Relaxed surfaces of La3Pd2Cu9 (Immm)

Miller indices refer to the conventional cell with roughly a = 4.3 Å, b = 9.0 Å, c = 12.8 Å. A slab's termination, or an adsorbate's site, needn't be the most stable one. Unless it was free, the lattice is the bulk crystal's, which may come from another functional.

A (123) slab with H added as an adsorbate (27 Cu, 1 H, 9 La and 6 Pd atoms), relaxed in RPBE with the first 22 atoms held:
43
Lattice="8.2273 0 0 -2.7745 12.2678 0 0 0 22.3283" pbc="T T F"
Cu -1.023 5.616 6.891
Cu 3.935 9.416 6.889
Cu -0.306 7.964 7.091
La 6.23 2.516 7.214
Cu 1.279 1.546 7.26
Pd 1.429 10.042 7.379
Cu 3.677 0.486 7.549
La -1.552 10.691 7.522
Cu 3.346 11.775 7.488
La 2.393 6.798 7.59
Pd 3.302 3.171 7.747
Cu 5.508 7.679 7.801
Cu 0.692 3.926 7.927
Cu 4.941 5.236 7.897
Cu 7.841 0.538 9.015
Cu 0.413 8.727 9.361
Pd 5.302 0.922 9.737
Cu 2.389 4.795 9.739
La -0.812 5.864 9.739
Cu 0.666 11.241 9.696
Cu 4.807 3.813 9.914
La 3.42 9.947 9.914
La 2.201 1.762 10.094
Cu 7.232 2.832 10.082
Pd 4.321 6.705 10.095
Cu 6.174 8.654 10.14
Cu -1.792 11.171 10.473
Cu 1.794 7.107 10.791
Cu 4.68 2.394 11.929
Cu 0.668 3.649 11.953
Cu 1.319 12.217 12.031
Pd 6.322 4.455 12.077
La 7.213 0.83 12.243
Cu 5.945 7.134 12.285
Cu 3.547 8.129 12.337
La 0.167 9.207 12.3
Pd 5.424 9.877 12.469
La 3.375 5.103 12.615
Cu 0.066 6.042 12.618
H 1.512 6.968 12.611
Cu -1.087 11.934 12.755
Cu 2.42 2.005 12.949
Cu 2.91 10.481 12.934

A (123) slab with H added as an adsorbate (27 Cu, 1 H, 9 La and 6 Pd atoms), relaxed in RPBE with the first 22 atoms held:
43
Lattice="8.2273 0 0 -2.7745 12.2678 0 0 0 22.3283" pbc="T T F"
Cu -1.023 5.616 6.891
Cu 3.935 9.416 6.889
Cu -0.306 7.964 7.091
La 6.23 2.516 7.214
Cu 1.279 1.546 7.26
Pd 1.429 10.042 7.379
Cu 3.677 0.486 7.549
La -1.552 10.691 7.522
Cu 3.346 11.775 7.488
La 2.393 6.798 7.59
Pd 3.302 3.171 7.747
Cu 5.508 7.679 7.801
Cu 0.692 3.926 7.927
Cu 4.941 5.236 7.897
Cu 7.841 0.538 9.015
Cu 0.413 8.727 9.361
Pd 5.302 0.922 9.737
Cu 2.389 4.795 9.739
La -0.812 5.864 9.739
Cu 0.666 11.241 9.696
Cu 4.807 3.813 9.914
La 3.42 9.947 9.914
La 2.205 1.761 10.089
Cu 7.224 2.824 10.104
Pd 4.314 6.693 10.087
Cu 6.153 8.666 10.161
Cu -1.781 11.166 10.495
Cu 1.772 7.089 10.814
Cu 4.711 2.395 11.925
Cu 0.688 3.686 11.924
Cu 1.278 12.229 12.024
Pd 6.322 4.467 12.082
La 7.248 0.784 12.245
Cu 5.936 7.137 12.268
Cu 3.507 8.121 12.322
La 0.171 9.216 12.299
La 3.38 5.106 12.623
Cu 0.117 6.085 12.565
Pd 5.442 9.832 12.569
Cu -1.074 11.946 12.845
Cu 2.449 2.019 12.912
Cu 2.88 10.476 12.913
H -2.41 11.21 13.629

A (123) slab with H added as an adsorbate (27 Cu, 1 H, 9 La and 6 Pd atoms), relaxed in RPBE with the first 22 atoms held:
43
Lattice="8.2273 0 0 -2.7745 12.2678 0 0 0 22.3283" pbc="T T F"
Cu -1.023 5.616 6.891
Cu 3.935 9.416 6.889
Cu -0.306 7.964 7.091
La 6.23 2.516 7.214
Cu 1.279 1.546 7.26
Pd 1.429 10.042 7.379
Cu 3.677 0.486 7.549
La -1.552 10.691 7.522
Cu 3.346 11.775 7.488
La 2.393 6.798 7.59
Pd 3.302 3.171 7.747
Cu 5.508 7.679 7.801
Cu 0.692 3.926 7.927
Cu 4.941 5.236 7.897
Cu 7.841 0.538 9.015
Cu 0.413 8.727 9.361
Pd 5.302 0.922 9.737
Cu 2.389 4.795 9.739
La -0.812 5.864 9.739
Cu 0.666 11.241 9.696
Cu 4.807 3.813 9.914
La 3.42 9.947 9.914
La 2.201 1.761 10.093
Cu 7.231 2.834 10.074
Pd 4.316 6.704 10.093
Cu 6.175 8.666 10.126
Cu -1.776 11.18 10.47
Cu 1.766 7.083 10.808
Cu 4.652 2.389 11.918
Cu 0.671 3.705 11.902
Pd 6.296 4.451 12.077
Cu 1.269 12.234 12.084
La 7.208 0.841 12.234
Cu 5.922 7.15 12.265
Cu 3.468 8.129 12.332
La 0.156 9.21 12.325
Pd 5.319 9.898 12.418
La 3.373 5.113 12.617
Cu 0.091 6.085 12.57
Cu -1.151 11.94 12.767
Cu 2.374 2.027 12.935
Cu 2.861 10.461 13.024
H 1.383 11.168 13.438

A (123) slab with OH added as an adsorbate (27 Cu, 1 H, 9 La, 1 O and 6 Pd atoms), relaxed in RPBE with the first 22 atoms held:
44
Lattice="8.2273 0 0 -2.7745 12.2678 0 0 0 22.3283" pbc="T T F"
Cu -1.023 5.616 6.891
Cu 3.935 9.416 6.889
Cu -0.306 7.964 7.091
La 6.23 2.516 7.214
Cu 1.279 1.546 7.26
Pd 1.429 10.042 7.379
Cu 3.677 0.486 7.549
La -1.552 10.691 7.522
Cu 3.346 11.775 7.488
La 2.393 6.798 7.59
Pd 3.302 3.171 7.747
Cu 5.508 7.679 7.801
Cu 0.692 3.926 7.927
Cu 4.941 5.236 7.897
Cu 7.841 0.538 9.015
Cu 0.413 8.727 9.361
Pd 5.302 0.922 9.737
Cu 2.389 4.795 9.739
La -0.812 5.864 9.739
Cu 0.666 11.241 9.696
Cu 4.807 3.813 9.914
La 3.42 9.947 9.914
La 2.198 1.758 10.096
Cu 7.233 2.823 10.073
Pd 4.302 6.681 10.098
Cu 6.167 8.647 10.127
Cu -1.795 11.17 10.463
Cu 1.772 7.067 10.832
Cu 4.643 2.404 11.937
Cu 0.659 3.67 11.928
Pd 6.31 4.432 12.042
Cu 1.317 12.216 12.029
La 7.2 0.826 12.242
Cu 5.929 7.132 12.242
Cu 3.502 8.128 12.296
La 0.163 9.2 12.309
Pd 5.409 9.858 12.44
Cu 0.064 6.074 12.559
Cu -1.1 11.906 12.746
Cu 2.382 1.973 12.931
Cu 2.904 10.478 12.93
La 3.314 5.114 13.053
O 3.258 5.26 15.17
H 3.272 5.383 16.128

A (123) slab (27 Cu, 9 La and 6 Pd atoms), relaxed in RPBE with the first 22 atoms held:
42
Lattice="8.2273 0 0 -2.7745 12.2678 0 0 0 22.3283" pbc="T T F"
Cu -1.023 5.616 6.891
Cu 3.935 9.416 6.889
Cu -0.306 7.964 7.091
La 6.23 2.516 7.214
Cu 1.279 1.546 7.26
Pd 1.429 10.042 7.379
Cu 3.677 0.486 7.549
La -1.552 10.691 7.522
Cu 3.346 11.775 7.488
La 2.393 6.798 7.59
Pd 3.302 3.171 7.747
Cu 5.508 7.679 7.801
Cu 0.692 3.926 7.927
Cu 4.941 5.236 7.897
Cu 7.841 0.538 9.015
Cu 0.413 8.727 9.361
Pd 5.302 0.922 9.737
Cu 2.389 4.795 9.739
La -0.812 5.864 9.739
Cu 0.666 11.241 9.696
Cu 4.807 3.813 9.914
La 3.42 9.947 9.914
La 2.198 1.762 10.099
Cu 7.228 2.828 10.095
Pd 4.309 6.715 10.086
Cu 6.175 8.654 10.127
Cu -1.798 11.172 10.474
Cu 1.772 7.092 10.812
Cu 4.679 2.394 11.93
Cu 0.678 3.672 11.943
Cu 1.321 12.218 12.032
Pd 6.317 4.455 12.077
La 7.216 0.818 12.245
Cu 5.932 7.137 12.273
La 0.16 9.205 12.305
Cu 3.483 8.113 12.35
Pd 5.405 9.845 12.449
La 3.37 5.105 12.618
Cu 0.112 6.073 12.566
Cu -1.088 11.922 12.751
Cu 2.421 1.999 12.945
Cu 2.902 10.478 12.938

A (123) slab with N added as an adsorbate (27 Cu, 9 La, 1 N and 6 Pd atoms), relaxed in RPBE with the first 22 atoms held:
43
Lattice="8.2273 0 0 -2.7745 12.2678 0 0 0 22.3283" pbc="T T F"
Cu -1.023 5.616 6.891
Cu 3.935 9.416 6.889
Cu -0.306 7.964 7.091
La 6.23 2.516 7.214
Cu 1.279 1.546 7.26
Pd 1.429 10.042 7.379
Cu 3.677 0.486 7.549
La -1.552 10.691 7.522
Cu 3.346 11.775 7.488
La 2.393 6.798 7.59
Pd 3.302 3.171 7.747
Cu 5.508 7.679 7.801
Cu 0.692 3.926 7.927
Cu 4.941 5.236 7.897
Cu 7.841 0.538 9.015
Cu 0.413 8.727 9.361
Pd 5.302 0.922 9.737
Cu 2.389 4.795 9.739
La -0.812 5.864 9.739
Cu 0.666 11.241 9.696
Cu 4.807 3.813 9.914
La 3.42 9.947 9.914
La 2.19 1.771 10.094
Cu 7.212 2.827 10.082
Pd 4.355 6.676 10.118
Cu 6.194 8.647 10.155
Cu -1.778 11.154 10.463
Cu 1.798 7.1 10.674
Cu 4.628 2.41 11.954
Cu 0.576 3.587 11.997
Pd 6.281 4.471 12.05
Cu 1.283 12.231 12.032
La 7.217 0.807 12.228
Cu 5.873 7.135 12.289
Pd 5.34 9.847 12.413
Cu 3.41 8.176 12.498
La 0.276 9.015 12.471
La 3.144 5.237 12.749
Cu 0.019 6.006 12.688
Cu -1.1 11.849 12.747
N 1.7 7.096 12.777
Cu 2.346 1.96 12.943
Cu 2.9 10.581 12.965

A (123) slab with N added as an adsorbate (27 Cu, 9 La, 1 N and 6 Pd atoms), relaxed in RPBE with the first 22 atoms held:
43
Lattice="8.2273 0 0 -2.7745 12.2678 0 0 0 22.3283" pbc="T T F"
Cu -1.023 5.616 6.891
Cu 3.935 9.416 6.889
Cu -0.306 7.964 7.091
La 6.23 2.516 7.214
Cu 1.279 1.546 7.26
Pd 1.429 10.042 7.379
Cu 3.677 0.486 7.549
La -1.552 10.691 7.522
Cu 3.346 11.775 7.488
La 2.393 6.798 7.59
Pd 3.302 3.171 7.747
Cu 5.508 7.679 7.801
Cu 0.692 3.926 7.927
Cu 4.941 5.236 7.897
Cu 7.841 0.538 9.015
Cu 0.413 8.727 9.361
Pd 5.302 0.922 9.737
Cu 2.389 4.795 9.739
La -0.812 5.864 9.739
Cu 0.666 11.241 9.696
Cu 4.807 3.813 9.914
La 3.42 9.947 9.914
Pd 4.311 6.635 10.134
Cu 6.167 8.646 10.119
Cu 7.125 2.798 10.185
La 2.211 1.832 10.266
Cu -1.778 11.172 10.474
Cu 1.766 7.073 10.808
Cu 4.939 2.337 11.923
Cu 0.353 3.705 12.028
Cu 1.455 12.09 12.013
Pd 6.182 4.597 12.056
La 7.258 0.672 12.263
Cu 5.906 7.191 12.27
Cu 3.49 8.086 12.313
La 0.215 9.189 12.301
N 2.118 3.135 12.385
Pd 5.426 9.827 12.441
Cu 0.02 6.157 12.598
La 3.204 4.998 12.798
Cu -1.007 11.779 12.807
Cu 2.958 10.395 13.006
Cu 2.932 1.589 13.174

A (011) slab with Cu5La5Pd2 beyond the crystal's formula (32 Cu, 14 La and 8 Pd atoms), relaxed in r2SCAN:
54
Lattice="8.0563 0 0 -2.2283 8.1757 0 0 0 28.8107" pbc="T T F"
La 5.727 1.585 7.136
Cu 4.03 5.486 7.935
La 0.846 4.602 8.445
La 1.862 0.518 8.497
Cu 3.464 3.122 8.611
Cu 2.327 7.226 8.588
Pd 5.895 3.88 8.669
Pd 4.776 7.827 8.682
Cu -0.411 2.094 9.493
Cu -1.464 6.185 9.627
Cu 1.871 2.712 10.51
Cu 0.818 6.796 10.51
La 5.048 1.368 10.745
La 3.937 5.463 10.805
Cu -0.959 4.088 10.939
Cu 0.082 0.068 10.957
Cu 2.436 0.66 11.86
Cu 1.334 4.753 11.872
Pd 3.01 3.007 12.898
Pd 1.888 7.107 12.914
La 0.07 2.209 13.014
La -1.043 6.309 12.992
Cu 5.544 3.706 13.127
Cu 4.429 7.793 13.135
Cu 4.881 1.333 13.656
Cu 3.762 5.411 13.68
Cu 2.56 0.698 14.405
Cu 1.446 4.786 14.405
Cu -0.869 4.16 15.131
Cu 0.24 0.063 15.154
Cu 6.52 1.779 15.676
Cu 5.404 5.866 15.684
La 3.936 3.263 15.819
La 2.822 7.362 15.797
Pd 1.004 2.465 15.897
Pd -0.117 6.565 15.913
Cu 1.559 4.818 16.938
Cu 2.685 0.735 16.951
Cu 5.038 1.328 17.854
Cu 3.852 5.483 17.872
La -1.044 4.108 18.006
La 0.073 0.028 18.065
Cu 2.074 2.776 18.301
Cu 1.021 6.859 18.301
Cu 4.357 3.386 19.184
Cu 3.303 7.477 19.318
Pd 6.173 1.745 20.129
Pd 5.053 5.691 20.141
Cu 0.566 2.345 20.223
Cu -0.572 6.45 20.2
La 3.259 0.878 20.313
La 2.047 4.969 20.366
Cu 6.919 4.086 20.876
La 5.222 7.987 21.675

A (011) slab with Cu8La6Pd2 beyond the crystal's formula (26 Cu, 12 La and 6 Pd atoms), relaxed in r2SCAN:
44
Lattice="4.237 0 0 0 15.5455 0 0 0 30.2786" pbc="T T F"
La 0 15.404 8.172
Cu 0 12.734 9.135
Pd 2.118 14.001 9.782
Cu 2.118 1.078 10.16
La 0 3.248 10.204
La 2.118 10.925 10.188
Cu 0 15.356 10.854
Cu 0 12.885 11.541
Cu 2.118 5.017 11.689
Cu 2.118 2.639 12.166
Cu 0 10.452 12.212
La 0 7.158 12.696
Cu 0 1.498 12.787
La 2.118 14.923 12.879
Cu 2.118 9.329 12.977
Pd 2.118 11.893 12.977
Pd 0 4.082 13.052
Cu 0 13.083 14.028
Cu 2.118 5.376 14.093
Cu 0 0.012 14.907
Cu 2.118 7.703 14.893
La 2.118 2.631 15.128
La 0 10.374 15.151
Cu 0 5.301 15.385
Cu 2.118 12.992 15.372
Cu 0 7.629 16.186
Cu 2.118 15.467 16.251
Pd 2.118 8.923 17.227
Pd 0 1.112 17.302
Cu 0 3.676 17.302
La 0 13.628 17.4
Cu 2.118 11.507 17.492
La 2.118 5.847 17.583
Cu 2.118 2.553 18.067
Cu 0 10.366 18.113
Cu 0 7.988 18.59
Cu 2.118 0.12 18.738
Cu 2.118 13.195 19.424
La 0 2.08 20.091
La 2.118 9.757 20.075
Cu 0 11.927 20.118
Pd 0 14.549 20.496
Cu 2.118 0.271 21.143
La 2.118 13.146 22.107

A (011) slab with CuLa2 beyond the crystal's formula (19 Cu, 8 La and 4 Pd atoms), relaxed in r2SCAN:
31
Lattice="4.237 0 0 2.1185 7.7728 0 0 0 33.13" pbc="T T F"
La 4.237 3.282 8.151
Cu 2.118 4.906 9.393
Cu 2.118 2.485 9.962
La 4.237 7.13 10.412
Cu 4.237 1.495 10.768
Pd 4.237 4.067 10.813
Cu 2.118 5.334 11.785
Cu 2.118 7.657 12.661
La 2.118 2.593 12.947
Cu 4.237 5.351 13.085
Cu 4.237 7.691 14.054
Pd 4.237 1.086 15.049
Cu 4.237 3.702 15.244
La 2.118 5.795 15.177
Cu 2.118 2.458 15.839
Cu 2.118 0.038 16.565
Cu 4.237 5.391 17.291
Cu 2.118 4.146 17.886
La 4.237 2.053 17.953
Pd 2.118 6.762 18.081
Cu 2.118 0.158 19.076
Cu 2.118 2.497 20.045
La 4.237 5.255 20.183
Cu 4.237 0.192 20.469
Cu 4.237 2.514 21.345
Pd 2.118 3.781 22.317
Cu 2.118 6.353 22.362
La 2.118 0.718 22.718
Cu 4.237 5.363 23.168
Cu 4.237 2.943 23.737
La 2.118 4.566 24.979

A (011) slab with Cu8La8Pd4 beyond the crystal's formula (26 Cu, 14 La and 8 Pd atoms), relaxed in r2SCAN:
48
Lattice="8.0563 0 0 -2.2283 8.1757 0 0 0 30.2786" pbc="T T F"
La 5.238 8.045 8.416
La 6.431 3.952 9.047
La 2.989 0.816 10.003
La 1.922 4.921 10.026
Pd 5.853 1.468 10.234
Pd 4.687 5.826 10.211
Cu 0.432 2.234 10.276
Cu -0.726 6.49 10.26
Cu 5.664 8.141 11.078
Cu 4.396 3.399 11.381
Cu 3.266 7.485 11.54
Cu 2.095 2.779 12.137
Cu 0.966 6.844 12.142
Pd 4.025 1.114 12.792
Pd 2.965 5.195 12.827
Cu 1.526 0.419 12.854
Cu 0.485 4.521 12.863
La 6.969 1.997 13.014
La 5.913 5.9 12.989
Cu 4.509 3.428 13.949
Cu 3.488 7.539 13.995
Cu 0.059 0.013 14.941
Cu -0.937 4.136 15.006
La 1.967 2.732 15.139
La 0.853 6.82 15.139
Cu 4.87 1.328 15.273
Cu 3.875 5.45 15.337
Cu 7.482 2.036 16.33
Cu 6.274 6.1 16.284
La 5.021 3.466 17.265
La 3.849 7.74 17.29
Cu 3.449 0.942 17.416
Cu 2.408 5.045 17.424
Pd 0.969 0.269 17.452
Pd -0.091 4.35 17.487
Cu 1.839 2.685 18.142
Cu 0.74 6.795 18.136
Cu -1.56 6.155 18.739
Cu -0.462 2.065 18.897
Cu 4.098 5.498 19.201
Cu 3.502 3.23 20.003
Pd 6.137 3.995 20.044
Cu 2.431 7.149 20.019
Pd 5.075 7.813 20.068
La 2.012 0.543 20.252
La 0.944 4.648 20.275
La 5.56 1.512 21.231
La 4.523 5.594 21.862

A (011) slab with Cu10La3 beyond the crystal's formula (19 Cu, 6 La and 2 Pd atoms), relaxed in r2SCAN:
27
Lattice="4.237 0 0 2.1185 7.7728 0 0 0 28.8107" pbc="T T F"
Cu 4.235 5.576 8.094
La 4.235 2.062 8.491
Cu 2.116 4.287 8.682
Cu 2.116 6.693 8.769
Cu 2.117 0.097 9.397
Cu 2.117 2.49 10.475
La 4.238 5.261 10.844
Cu 4.236 0.174 10.872
Cu 4.236 2.533 11.848
Pd 2.118 3.703 12.885
La 2.117 0.666 12.991
Cu 2.119 6.328 13.167
Cu 4.237 5.047 13.701
Cu 4.237 2.654 14.405
Cu 4.237 0.261 15.11
Cu 4.236 6.752 15.644
La 2.12 4.642 15.82
Pd 2.119 1.605 15.926
Cu 4.238 2.774 16.962
Cu 4.238 5.134 17.939
La 4.236 0.046 17.966
Cu 2.12 2.818 18.336
Cu 2.12 5.21 19.413
Cu 4.239 6.387 20.042
Cu 2.121 1.021 20.129
La 4.239 3.246 20.32
Cu 2.12 7.505 20.717
